Relaxed crystal structures

NiAsSe (P213), relaxed in PBE:
{"group": "P2_13", "cell": {"a": 5.877}, "sites": [["Ni", "4a", 0.0034, 0.0034, 0.0034], ["As", "4a", 0.6232, 0.6232, 0.6232], ["Se", "4a", 0.3784, 0.3784, 0.3784]]}

SrIrP (P213), relaxed in PBE:
{"group": "P2_13", "cell": {"a": 6.375}, "sites": [["Sr", "4a", 0.1194, 0.1194, 0.1194], ["P", "4a", 0.839, 0.839, 0.839], ["Ir", "4a", 0.4082, 0.4082, 0.4082]]}

LuIrC (P213), relaxed in PBE:
{"group": "P2_13", "cell": {"a": 5.621}, "sites": [["Lu", "4a", 0.0811, 0.0811, 0.0811], ["C", "4a", 0.8169, 0.8169, 0.8169], ["Ir", "4a", 0.4234, 0.4234, 0.4234]]}

TaNbC (P213), relaxed in PBE:
{"group": "P2_13", "cell": {"a": 5.477}, "sites": [["C", "4a", 0.0023, 0.0023, 0.0023], ["Ta", "4a", 0.6448, 0.6448, 0.6448], ["Nb", "4a", 0.3546, 0.3546, 0.3546]]}

NiSiP (P213), relaxed in PBE:
{"group": "P2_13", "cell": {"a": 5.537}, "sites": [["Ni", "4a", 0.0082, 0.0082, 0.0082], ["P", "4a", 0.624, 0.624, 0.624], ["Si", "4a", 0.3855, 0.3855, 0.3855]]}

CaIrN (P213), relaxed in PBE:
{"group": "P2_13", "cell": {"a": 5.666}, "sites": [["Ca", "4a", 0.0885, 0.0885, 0.0885], ["N", "4a", 0.8266, 0.8266, 0.8266], ["Ir", "4a", 0.4096, 0.4096, 0.4096]]}

HfIrB (P213), no spin, relaxed in PBE:
{"group": "P2_13", "cell": {"a": 5.596}, "sites": [["Hf", "4a", 0.0775, 0.0775, 0.0775], ["B", "4a", 0.8101, 0.8101, 0.8101], ["Ir", "4a", 0.4409, 0.4409, 0.4409]]}

MgPtB (P213), no spin, relaxed in PBE:
{"group": "P2_13", "cell": {"a": 5.608}, "sites": [["Mg", "4a", 0.0913, 0.0913, 0.0913], ["B", "4a", 0.8164, 0.8164, 0.8164], ["Pt", "4a", 0.4247, 0.4247, 0.4247]]}

OsAlSi (P213), relaxed in PBE:
{"group": "P2_13", "cell": {"a": 5.784}, "sites": [["Os", "4a", 0.0166, 0.0166, 0.0166], ["Si", "4a", 0.7619, 0.7619, 0.7619], ["Al", "4a", 0.2696, 0.2696, 0.2696]]}

OsAlSi (P213), no spin, relaxed in PBE:
{"group": "P2_13", "cell": {"a": 5.839}, "sites": [["Al", "4a", 0.0487, 0.0487, 0.0487], ["Os", "4a", 0.797, 0.797, 0.797], ["Si", "4a", 0.2975, 0.2975, 0.2975]]}

FePS (P213), relaxed in PBE:
{"group": "P2_13", "cell": {"a": 5.492}, "sites": [["Fe", "4a", 0.0016, 0.0016, 0.0016], ["P", "4a", 0.6152, 0.6152, 0.6152], ["S", "4a", 0.3846, 0.3846, 0.3846]]}

CoAsS (P213), relaxed in PBE:
{"group": "P2_13", "cell": {"a": 5.581}, "sites": [["Co", "4a", 0.992, 0.992, 0.992], ["As", "4a", 0.6216, 0.6216, 0.6216], ["S", "4a", 0.3812, 0.3812, 0.3812]]}
